Relaxed structures from a DFT study of Sn on Si's site at the 30° Shockley partial in Si (Fd-3m)

They can include metastable forms and reference structures, such as a clean host or a free molecule. Learned potentials proposed many of the starting structures, and made any amorphous part.

The defect in the dipole's cell (Si575Sn), relaxed in r2SCAN:
576
Lattice="20.5541 -18.8822 0.9265 19.5229 18.8822 -0.7957 0 0 15.3992" pbc="T T T"
Si 11.993 9.03 -0.322
Si 27.567 9.826 -0.263
Si 16.502 5.885 -0.153
Si 25.384 6.67 -0.175
Si 25.363 9.019 -0.183
Si 14.235 9.808 -0.204
Si 14.263 12.177 -0.183
Si 16.552 3.53 -0.087
Si 23.228 3.529 -0.073
Si 23.174 5.881 -0.125
Si 18.727 6.665 -0.124
Si 18.708 9.022 -0.139
Si 20.932 9.805 -0.134
Si 20.941 12.162 -0.104
Si 23.161 12.948 -0.13
Si 16.506 12.951 -0.115
Si 23.197 15.304 -0.064
Si 21.02 2.739 -0.048
Si 16.561 15.31 -0.041
Si 18.804 16.105 -0.016
Si 12.379 -0.41 0.14
Si 18.914 -0.399 0.08
Si 14.551 0.389 0.066
Si 21.118 0.385 0.059
Si 25.747 -2.747 0.246
Si 12.422 -2.777 0.266
Si 28.065 -6.688 0.396
Si 10.288 -6.034 0.437
Si 10.284 -3.725 0.437
Si 30.152 -3.501 0.398
Si 30.29 -5.87 0.49
Si 8.049 -6.725 0.557
Si 5.88 -2.773 0.672
Sn 32.578 -2.718 0.822
Si 5.952 -0.392 0.85
Si 3.788 0.409 0.943
Si 39.552 -0.408 1.07
Si 37.361 0.397 1.124
Si 4.064 2.763 1.164
Si 6.332 3.529 1.243
Si 32.839 -0.212 1.32
Si 6.376 5.894 1.318
Si 33.118 3.616 1.44
Si 33.135 5.953 1.485
Si 8.626 6.647 1.516
Si 28.7 6.722 1.613
Si 28.688 9.059 1.634
Si 10.876 9.842 1.575
Si 9.186 -0.623 1.717
Si 10.95 2.694 1.679
Si 30.895 2.914 1.664
Si 13.137 5.879 1.678
Si 26.506 5.897 1.739
Si 15.36 9.026 1.735
Si 13.174 3.516 1.76
Si 26.55 3.544 1.789
Si 19.844 5.879 1.81
Si 15.369 6.664 1.756
Si 22.061 6.662 1.801
Si 22.039 9.015 1.788
Si 17.592 9.807 1.783
Si 24.255 9.798 1.751
Si 24.256 12.147 1.776
Si 17.611 12.166 1.814
Si 19.84 12.952 1.83
Si 28.835 -0.375 1.939
Si 24.478 0.39 1.936
Si 17.681 2.742 1.861
Si 24.351 2.744 1.851
Si 19.898 3.525 1.866
Si 19.892 15.309 1.903
Si 22.116 16.106 1.884
Si 15.596 -0.4 2.04
Si 22.272 -0.401 1.974
Si 11.246 0.368 2.036
Si 17.802 0.39 2.002
Si 17.963 -16.113 2.099
Si 20.189 -15.32 2.081
Si 20.174 -3.536 2.111
Si 15.724 -2.753 2.127
Si 22.39 -2.754 2.115
Si 20.239 -12.962 2.152
Si 15.824 -12.152 2.208
Si 22.469 -12.18 2.168
Si 15.822 -9.804 2.231
Si 22.484 -9.82 2.196
Si 18.038 -9.023 2.193
Si 24.716 -9.042 2.242
Si 18.014 -6.671 2.179
Si 24.704 -6.68 2.22
Si 13.57 -5.904 2.243
Si 20.231 -5.89 2.168
Si 13.526 -3.551 2.192
Si 26.872 -3.525 2.226
Si 26.934 -5.891 2.296
Si 9.17 -2.883 2.328
Si 29.088 -2.708 2.301
Si 30.871 0.665 2.282
Si 29.2 -9.853 2.399
Si 11.387 -9.062 2.351
Si 11.375 -6.725 2.373
Si 31.448 -6.655 2.458
Si 6.943 -5.955 2.501
Si 6.963 -3.617 2.547
Si 33.714 -5.936 2.681
Si 7.257 0.366 2.698
Si 36.056 -2.776 2.846
Si 33.83 -3.594 2.869
Si 2.718 -0.407 2.861
Si 0.527 0.398 2.915
Si 36.295 -0.414 3.049
Si 34.146 0.427 3.167
Si 7.477 2.706 3.151
Si 34.209 2.798 3.328
Si 32.028 6.723 3.43
Si 9.748 3.433 3.535
Si 9.753 5.824 3.475
Si 11.994 9.028 3.53
Si 29.786 3.74 3.559
Si 29.784 6.044 3.555
Si 11.988 6.647 3.575
Si 27.582 9.812 3.587
Si 14.318 2.736 3.726
Si 27.654 2.772 3.716
Si 16.497 5.88 3.698
Si 23.184 5.881 3.722
Si 18.723 6.663 3.726
Si 25.394 6.674 3.672
Si 18.709 9.02 3.71
Si 25.369 9.023 3.666
Si 14.239 9.793 3.658
Si 20.933 9.805 3.716
Si 14.264 12.155 3.687
Si 20.948 12.163 3.743
Si 16.502 12.948 3.744
Si 23.17 12.95 3.717
Si 27.697 0.403 3.836
Si 21.028 2.741 3.799
Si 16.545 3.523 3.765
Si 23.236 3.527 3.775
Si 16.581 15.309 3.838
Si 23.219 15.308 3.781
Si 18.956 -0.397 3.917
Si 25.523 -0.397 3.911
Si 14.438 0.386 3.947
Si 21.16 0.388 3.896
Si 18.811 16.105 3.852
Si 21.276 -16.115 3.998
Si 23.518 -15.322 4.022
Si 19.054 -2.75 4.025
Si 12.226 -0.428 4.046
Si 16.893 -15.3 4.051
Si 23.576 -12.962 4.096
Si 16.923 -12.947 4.115
Si 19.141 -12.166 4.087
Si 19.146 -9.811 4.115
Si 21.369 -9.032 4.118
Si 21.348 -6.676 4.102
Si 16.902 -5.89 4.105
Si 23.572 -5.898 4.129
Si 16.846 -3.538 4.051
Si 23.51 -3.542 4.067
Si 12.415 -2.774 4.122
Si 25.724 -2.746 4.111
Si 25.818 -12.187 4.16
Si 12.509 -9.828 4.248
Si 25.843 -9.82 4.18
Si 14.713 -9.025 4.166
Si 14.692 -6.677 4.157
Si 28.09 -6.659 4.246
Si 28.083 -9.04 4.296
Si 10.245 -5.913 4.294
Si 30.33 -5.841 4.345
Si 10.226 -3.553 4.3
Si 30.348 -3.453 4.275
Si 8.046 -6.724 4.408
Si 5.921 -2.792 4.514
Si 6.133 -0.429 4.637
Si 32.634 -2.733 4.692
Si 3.926 0.392 4.746
Si 30.933 0.628 4.729
Si 32.985 -0.394 5.035
Si 39.499 -0.407 4.964
Si 37.307 0.398 5.03
Si 4.084 2.756 5.003
Si 6.347 3.52 5.076
Si 6.386 5.889 5.159
Si 33.133 3.631 5.269
Si 33.139 5.964 5.334
Si 30.933 2.88 5.383
Si 8.632 6.646 5.361
Si 10.876 9.842 5.426
Si 10.922 2.68 5.544
Si 13.128 5.867 5.531
Si 28.694 6.732 5.517
Si 28.686 9.066 5.511
Si 13.159 3.499 5.614
Si 26.542 3.548 5.641
Si 26.5 5.901 5.597
Si 15.365 6.649 5.61
Si 22.064 6.662 5.646
Si 15.363 9.009 5.589
Si 22.04 9.014 5.635
Si 17.594 9.799 5.634
Si 24.255 9.796 5.601
Si 24.253 12.144 5.63
Si 28.985 -0.354 5.691
Si 17.686 2.742 5.706
Si 24.345 2.746 5.71
Si 19.901 3.525 5.713
Si 19.847 5.879 5.656
Si 17.617 12.159 5.662
Si 19.847 12.949 5.678
Si 22.135 16.107 5.729
Si 15.631 -0.401 5.845
Si 17.828 0.391 5.821
Si 24.443 0.392 5.832
Si 19.912 15.306 5.752
Si 20.186 -15.317 5.939
Si 22.246 -0.402 5.854
Si 17.958 -16.113 5.96
Si 20.237 -12.959 6.005
Si 22.467 -12.173 6.021
Si 22.487 -9.813 6.047
Si 18.039 -9.023 6.045
Si 18.012 -6.671 6.033
Si 20.228 -5.891 6.021
Si 13.532 -3.555 6.04
Si 20.168 -3.537 5.965
Si 15.728 -2.754 5.968
Si 22.381 -2.754 5.971
Si 11.089 0.349 5.987
Si 15.828 -12.149 6.054
Si 15.823 -9.802 6.082
Si 24.721 -9.033 6.093
Si 24.713 -6.67 6.068
Si 13.575 -5.907 6.086
Si 26.948 -5.878 6.141
Si 26.916 -3.51 6.057
Si 29.155 -2.689 6.122
Si 29.202 -9.852 6.247
Si 11.387 -9.064 6.177
Si 11.378 -6.728 6.174
Si 31.448 -6.657 6.312
Si 9.146 -2.872 6.306
Si 6.938 -5.958 6.356
Si 6.947 -3.622 6.425
Si 33.695 -5.902 6.519
Si 33.735 -3.531 6.619
Si 36 -2.765 6.681
Si 2.783 -0.405 6.66
Si 0.591 0.399 6.726
Si 7.092 0.395 6.651
Si 36.154 -0.399 6.938
Si 9.142 -0.62 6.962
Si 7.449 2.725 7.021
Si 33.946 0.424 7.051
Si 34.16 2.787 7.173
Si 9.746 5.83 7.329
Si 32.028 6.725 7.28
Si 9.733 3.442 7.391
Si 29.851 3.551 7.388
Si 29.83 5.912 7.393
Si 11.985 6.648 7.426
Si 11.995 9.027 7.377
Si 27.566 9.829 7.44
Si 16.505 5.877 7.547
Si 25.383 6.671 7.526
Si 25.363 9.02 7.517
Si 14.236 9.803 7.495
Si 14.262 12.172 7.516
Si 27.849 0.42 7.632
Si 14.332 2.735 7.572
Si 27.661 2.767 7.558
Si 16.553 3.524 7.613
Si 23.226 3.53 7.627
Si 23.173 5.882 7.575
Si 18.729 6.662 7.576
Si 18.712 9.018 7.561
Si 20.935 9.803 7.566
Si 20.946 12.159 7.595
Si 23.164 12.947 7.57
Si 16.505 12.951 7.584
Si 23.207 15.303 7.636
Si 25.636 -0.395 7.729
Si 21.019 2.74 7.651
Si 16.567 15.311 7.659
Si 18.81 16.105 7.685
Si 21.292 -16.115 7.842
Si 12.379 -0.411 7.839
Si 18.912 -0.399 7.779
Si 14.551 0.388 7.766
Si 21.117 0.387 7.758
Si 16.863 -15.315 7.904
Si 23.532 -15.323 7.863
Si 23.582 -12.963 7.939
Si 19.132 -12.173 7.938
Si 16.835 -3.537 7.903
Si 23.528 -3.536 7.908
Si 19.041 -2.751 7.876
Si 25.756 -2.746 7.945
Si 16.909 -12.957 7.966
Si 25.825 -12.193 8.004
Si 19.145 -9.816 7.965
Si 25.845 -9.824 8.028
Si 14.706 -9.03 8.017
Si 21.369 -9.032 7.968
Si 14.681 -6.681 8.009
Si 21.353 -6.675 7.951
Si 16.891 -5.89 7.957
Si 23.579 -5.894 7.976
Si 12.422 -2.778 7.965
Si 12.492 -9.813 8.099
Si 28.084 -9.04 8.144
Si 28.088 -6.659 8.097
Si 10.288 -6.033 8.137
Si 10.284 -3.725 8.136
Si 30.329 -3.443 8.133
Si 30.324 -5.835 8.196
Si 8.048 -6.723 8.258
Si 5.886 -2.772 8.372
Si 32.6 -2.715 8.526
Si 5.955 -0.391 8.55
Si 3.791 0.41 8.643
Si 39.554 -0.408 8.77
Si 37.362 0.397 8.824
Si 4.066 2.765 8.863
Si 6.334 3.53 8.943
Si 32.823 -0.375 8.989
Si 6.377 5.895 9.017
Si 33.115 3.611 9.139
Si 33.133 5.95 9.184
Si 8.627 6.648 9.215
Si 28.699 6.721 9.314
Si 28.687 9.058 9.335
Si 10.877 9.839 9.273
Si 9.187 -0.624 9.417
Si 10.95 2.694 9.378
Si 30.907 2.875 9.358
Si 13.137 5.877 9.377
Si 26.505 5.897 9.438
Si 15.365 9.015 9.427
Si 13.174 3.514 9.459
Si 26.548 3.544 9.488
Si 19.845 5.878 9.51
Si 15.372 6.657 9.453
Si 22.061 6.662 9.501
Si 22.04 9.015 9.489
Si 17.594 9.804 9.481
Si 24.255 9.798 9.452
Si 24.257 12.147 9.477
Si 17.613 12.164 9.51
Si 19.843 12.95 9.528
Si 28.83 -0.378 9.641
Si 24.475 0.391 9.634
Si 17.681 2.74 9.562
Si 24.35 2.745 9.551
Si 19.898 3.524 9.567
Si 19.904 15.308 9.595
Si 22.125 16.106 9.581
Si 15.596 -0.4 9.74
Si 22.27 -0.401 9.673
Si 11.247 0.368 9.736
Si 17.802 0.389 9.702
Si 17.965 -16.115 9.799
Si 20.191 -15.319 9.78
Si 20.17 -3.537 9.807
Si 15.723 -2.753 9.827
Si 22.385 -2.754 9.808
Si 20.24 -12.962 9.851
Si 15.821 -12.156 9.907
Si 22.469 -12.179 9.867
Si 15.821 -9.807 9.931
Si 22.485 -9.82 9.895
Si 18.036 -9.026 9.892
Si 24.718 -9.041 9.941
Si 18.013 -6.673 9.878
Si 24.706 -6.679 9.917
Si 13.569 -5.904 9.943
Si 20.229 -5.891 9.866
Si 13.525 -3.551 9.892
Si 26.897 -3.527 9.911
Si 26.937 -5.891 9.994
Si 9.172 -2.883 10.029
Si 29.124 -2.706 9.989
Si 30.89 0.614 9.966
Si 29.201 -9.852 10.098
Si 11.386 -9.059 10.051
Si 11.374 -6.723 10.073
Si 31.452 -6.661 10.154
Si 6.944 -5.954 10.202
Si 6.965 -3.616 10.249
Si 33.702 -5.909 10.355
Si 33.748 -3.541 10.414
Si 7.258 0.366 10.398
Si 36.019 -2.774 10.516
Si 2.719 -0.407 10.56
Si 0.529 0.399 10.614
Si 36.29 -0.418 10.742
Si 34.125 0.383 10.84
Si 7.478 2.706 10.851
Si 34.199 2.766 11.013
Si 32.026 6.723 11.126
Si 9.748 3.433 11.235
Si 29.792 3.716 11.25
Si 9.753 5.823 11.174
Si 29.787 6.026 11.248
Si 11.993 9.026 11.227
Si 11.988 6.646 11.274
Si 14.239 9.792 11.337
Si 27.581 9.813 11.287
Si 14.318 2.736 11.426
Si 27.652 2.77 11.414
Si 16.496 5.88 11.398
Si 23.183 5.881 11.423
Si 18.722 6.663 11.426
Si 25.394 6.673 11.372
Si 18.709 9.02 11.41
Si 25.369 9.023 11.366
Si 20.932 9.805 11.416
Si 14.266 12.153 11.354
Si 20.948 12.163 11.443
Si 16.502 12.949 11.436
Si 23.17 12.95 11.417
Si 27.691 0.402 11.534
Si 21.027 2.74 11.5
Si 16.545 3.523 11.465
Si 23.235 3.527 11.474
Si 16.579 15.311 11.503
Si 23.219 15.308 11.481
Si 18.81 16.105 11.53
Si 18.956 -0.397 11.617
Si 25.518 -0.399 11.608
Si 14.438 0.386 11.648
Si 21.16 0.388 11.596
Si 21.277 -16.116 11.697
Si 16.884 -15.314 11.748
Si 23.519 -15.322 11.722
Si 19.053 -2.751 11.724
Si 12.226 -0.428 11.746
Si 16.917 -12.957 11.813
Si 23.575 -12.963 11.795
Si 19.136 -12.173 11.785
Si 19.143 -9.816 11.814
Si 21.366 -9.035 11.816
Si 21.345 -6.679 11.8
Si 16.901 -5.891 11.804
Si 23.569 -5.901 11.825
Si 16.846 -3.539 11.751
Si 23.506 -3.545 11.753
Si 12.415 -2.773 11.823
Si 25.719 -2.749 11.786
Si 25.817 -12.189 11.859
Si 12.507 -9.829 11.946
Si 25.841 -9.822 11.879
Si 14.712 -9.027 11.865
Si 14.692 -6.678 11.856
Si 28.088 -6.663 11.944
Si 28.082 -9.043 11.995
Si 10.244 -5.912 11.995
Si 30.327 -5.846 12.039
Si 10.226 -3.552 12.001
Si 30.34 -3.459 11.975
Si 8.046 -6.724 12.109
Si 5.921 -2.791 12.215
Si 32.633 -2.734 12.319
Si 6.133 -0.429 12.337
Si 3.925 0.391 12.446
Si 30.933 0.606 12.422
Si 32.985 -0.406 12.739
Si 39.495 -0.409 12.658
Si 37.302 0.396 12.726
Si 4.083 2.755 12.703
Si 6.346 3.518 12.776
Si 6.384 5.886 12.858
Si 33.131 3.623 12.953
Si 33.137 5.959 13.025
Si 30.934 2.862 13.08
Si 8.63 6.644 13.06
Si 10.874 9.839 13.124
Si 10.922 2.681 13.244
Si 13.127 5.869 13.231
Si 28.696 6.726 13.209
Si 28.687 9.062 13.207
Si 13.158 3.501 13.314
Si 26.542 3.546 13.339
Si 26.5 5.899 13.296
Si 15.363 6.657 13.307
Si 22.063 6.662 13.346
Si 15.358 9.02 13.282
Si 22.038 9.015 13.336
Si 17.591 9.802 13.331
Si 24.253 9.796 13.301
Si 24.251 12.145 13.331
Si 28.975 -0.359 13.387
Si 17.685 2.743 13.407
Si 24.345 2.744 13.409
Si 19.901 3.526 13.413
Si 19.846 5.88 13.357
Si 17.614 12.162 13.358
Si 19.844 12.95 13.376
Si 19.9 15.308 13.444
Si 22.127 16.106 13.425
Si 15.632 -0.4 13.545
Si 17.828 0.391 13.522
Si 24.441 0.39 13.531
Si 20.184 -15.319 13.636
Si 22.245 -0.403 13.553
Si 17.957 -16.115 13.657
Si 20.234 -12.961 13.704
Si 22.464 -12.176 13.719
Si 22.483 -9.817 13.745
Si 18.038 -9.024 13.744
Si 18.012 -6.672 13.732
Si 20.228 -5.892 13.72
Si 13.533 -3.555 13.741
Si 20.17 -3.538 13.662
Si 26.873 -3.522 13.738
Si 15.73 -2.754 13.668
Si 22.385 -2.756 13.666
Si 11.089 0.349 13.686
Si 15.826 -12.152 13.751
Si 15.822 -9.804 13.781
Si 24.715 -9.04 13.792
Si 24.705 -6.677 13.765
Si 13.575 -5.907 13.785
Si 26.937 -5.889 13.837
Si 29.092 -2.701 13.788
Si 29.199 -9.856 13.946
Si 11.387 -9.065 13.876
Si 11.379 -6.729 13.873
Si 31.443 -6.66 14.006
Si 9.144 -2.872 14.007
Si 6.937 -5.958 14.056
Si 6.945 -3.622 14.126
Si 33.707 -5.939 14.191
Si 33.81 -3.592 14.162
Si 36.029 -2.768 14.353
Si 2.779 -0.406 14.358
Si 0.586 0.396 14.424
Si 7.091 0.395 14.352
Si 36.152 -0.4 14.637
Si 9.141 -0.62 14.661
Si 33.955 0.456 14.74
Si 7.448 2.724 14.721
Si 34.169 2.81 14.861
Si 9.746 5.83 15.029
Si 32.03 6.721 14.976
Si 9.732 3.442 15.091
Si 29.848 3.554 15.081
Si 29.83 5.913 15.088
Si 11.984 6.65 15.126
Si 27.848 0.419 15.331
Si 14.331 2.736 15.272
Si 27.661 2.766 15.257
Si 25.634 -0.396 15.428
Si 21.288 -16.118 15.541
Si 16.871 -15.305 15.6
Si 23.527 -15.327 15.562
Si 23.577 -12.969 15.638
Si 19.134 -12.169 15.638
Si 16.838 -3.537 15.603
Si 23.524 -3.536 15.609
Si 19.046 -2.751 15.576
Si 16.913 -12.95 15.665
Si 25.818 -12.202 15.703
Si 19.146 -9.813 15.664
Si 25.834 -9.836 15.727
Si 14.707 -9.031 15.716
Si 21.369 -9.032 15.668
Si 14.682 -6.682 15.709
Si 21.352 -6.675 15.65
Si 16.892 -5.891 15.656
Si 23.578 -5.894 15.676
Si 12.493 -9.816 15.797
Si 28.07 -9.06 15.844
